Relaxed crystal structures

Fe2O3 (Ima2), relaxed in r2SCAN+U:
{"group": "Ima2", "cell": {"a": 5.962, "b": 25.015, "c": 5.898}, "sites": [["Fe", "4a", 0, 0, 0.2163], ["Fe", "4b", 0.25, 0.9183, 0.4907], ["Fe", "8c", 0.9942, 0.161, 0.7761], ["Fe", "4b", 0.25, 0.2509, 0.0152], ["Fe", "4b", 0.25, 0.0423, 0.735], ["Fe", "4b", 0.25, 0.1219, 0.2693], ["Fe", "4b", 0.25, 0.7901, 0.2651], ["O", "4b", 0.25, 0.997, 0.4742], ["O", "4b", 0.25, 0.0055, 0.0058], ["O", "8c", 0.5028, 0.0872, 0.7306], ["O", "8c", 0.5033, 0.0798, 0.2678], ["O", "4b", 0.25, 0.1702, 0.5291], ["O", "4b", 0.25, 0.1686, 1.003], ["O", "4b", 0.25, 0.8335, 0.5286], ["O", "4b", 0.25, 0.8263, 0.9934], ["O", "8c", 0.0186, 0.2518, 0.2645]]}

CaFe2O4 (P21), relaxed in r2SCAN+U:
{"group": "P2_1", "cell": {"a": 8.229, "b": 8.908, "c": 5.346, "beta": 95.85}, "sites": [["Ca", "2a", 0.4647, 0, 0.2615], ["Ca", "2a", 0.0381, 0.997, 0.2107], ["Fe", "2a", 0.1877, 0.8342, 0.7089], ["Fe", "2a", 0.7916, 0.8475, 0.7212], ["Fe", "2a", 0.7283, 0.6797, 0.2183], ["Fe", "2a", 0.6758, 0.172, 0.8083], ["O", "2a", 0.2594, 0.1591, 0.4286], ["O", "2a", 0.7272, 0.3302, 0.6005], ["O", "2a", 0.3668, 0.4932, 0.365], ["O", "2a", 0.2557, 0.9908, 0.9331], ["O", "2a", 0.1367, 0.307, 0.9415], ["O", "2a", 0.1918, 0.6526, 0.885], ["O", "2a", 0.4793, 0.2462, 0.9075], ["O", "2a", 0.9824, 0.9122, 0.6]]}

CaFe2O4 (Pna21), relaxed in r2SCAN+U:
{"group": "Pna2_1", "cell": {"a": 11.141, "b": 7.205, "c": 5.283}, "sites": [["Ca", "4a", 0.3135, 0.2394, 0.75], ["Fe", "4a", 0.3682, 0.4679, 0.2056], ["Fe", "4a", 0.1049, 0.2354, 0.2043], ["O", "4a", -0.054, 0.2412, 0.0901], ["O", "4a", 0.2088, 0.4218, 0.0918], ["O", "4a", 0.1159, 0.1983, 0.5521], ["O", "4a", 0.1598, 1.0143, 0.0463]]}

Fe2O3 (C2), relaxed in r2SCAN+U:
{"group": "C2", "cell": {"a": 10.332, "b": 5.896, "c": 14.445, "beta": 89.33}, "sites": [["Fe", "2a", 0, -0.0556, 0], ["Fe", "4c", 0.341, 0.0138, 0.321], ["Fe", "4c", 0.167, -0.0146, 0.1625], ["Fe", "4c", 0.9176, 0.2329, 0.1601], ["Fe", "2b", 0, 0.5, 0.5], ["Fe", "4c", 0.2492, 0.249, 0.5012], ["Fe", "4c", 0.0046, 0.0038, 0.3705], ["Fe", "4c", 0.6657, -0.0078, 0.2863], ["Fe", "4c", 0.6742, -0.0174, 0.039], ["O", "4c", 0.0077, 0.0063, 0.2463], ["O", "4c", 0.1765, -0.0017, 0.4216], ["O", "4c", 0.9113, 0.2649, 0.4214], ["O", "4c", 0.9123, 0.7358, 0.4191], ["O", "4c", 0.3286, 0.9702, 0.0898], ["O", "4c", 0.8444, 0.0034, 0.08], ["O", "4c", 0.5942, 0.2472, 0.0814], ["O", "4c", 0.5811, 0.7225, 0.0864], ["O", "4c", 0.6675, 0.0003, 0.4245], ["O", "4c", 0.4956, 0.9724, 0.2543], ["O", "4c", 0.7574, 0.2573, 0.2504], ["O", "4c", 0.7435, 0.7246, 0.2539]]}

CaFe2O4 (Cmc21), relaxed in r2SCAN+U:
{"group": "Cmc2_1", "cell": {"a": 7.727, "b": 18.541, "c": 5.204}, "sites": [["Ca", "4a", 0, 0.1302, 0.2773], ["Ca", "4a", 0, 0.6259, 0.22], ["Fe", "8b", 0.265, 0.0445, 0.76], ["Fe", "8b", 0.2787, 0.2109, 0.7708], ["O", "8b", 0.2115, 0.0448, 0.4094], ["O", "8b", 0.1853, 0.1285, 0.9206], ["O", "8b", 0.2936, 0.2008, 0.4133], ["O", "4a", 0, 0.5555, 0.8199], ["O", "4a", 0, 0.7185, 0.9064]]}

CaFe2O4 (Cmc21), relaxed in HSE06:
{"group": "Cmc2_1", "cell": {"a": 7.789, "b": 18.563, "c": 5.208}, "sites": [["Ca", "4a", 0, 0.1269, 0.2773], ["Ca", "4a", 0, 0.6282, 0.2256], ["Fe", "8b", 0.2682, 0.0445, 0.7683], ["Fe", "8b", 0.2805, 0.2106, 0.7775], ["O", "8b", 0.2116, 0.0434, 0.4207], ["O", "8b", 0.1877, 0.1283, 0.9251], ["O", "8b", 0.293, 0.2021, 0.4211], ["O", "4a", 0, 0.555, 0.8297], ["O", "4a", 0, 0.717, 0.908]]}
